Relaxed surfaces of CdSnAs2 (I-42d)

Miller indices refer to the conventional cell with roughly a = 6.1 Å, c = 11.9 Å. A slab's termination, or an adsorbate's site, needn't be the most stable one. Unless it was free, the lattice is the bulk crystal's, which may come from another functional.

A (110) slab with C added as an adsorbate (As8CCd4Sn4), relaxed in RPBE with the first 8 atoms held:
17
Lattice="7.5954 0 0 -2.3824 7.2121 0 0 0 21.0967" pbc="T T F"
As -1.175 6.241 5.543
As 3.876 2.806 5.84
Cd 3.489 0.135 6.408
Sn 6.247 3.852 6.496
Cd -2.23 7.03 7.952
Sn 2.714 3.561 8.136
As 0.189 2.582 8.236
As 2.757 6.257 8.233
As 4.012 2.555 10.296
As -1.121 6.338 10.36
Cd -1.055 3.637 10.455
Sn 1.462 7.053 10.492
Cd 2.857 4.106 12.034
C -0.074 2.123 12.528
As 2.645 6.56 12.846
Sn -2.204 7.136 12.802
As -0.077 3.699 13.254
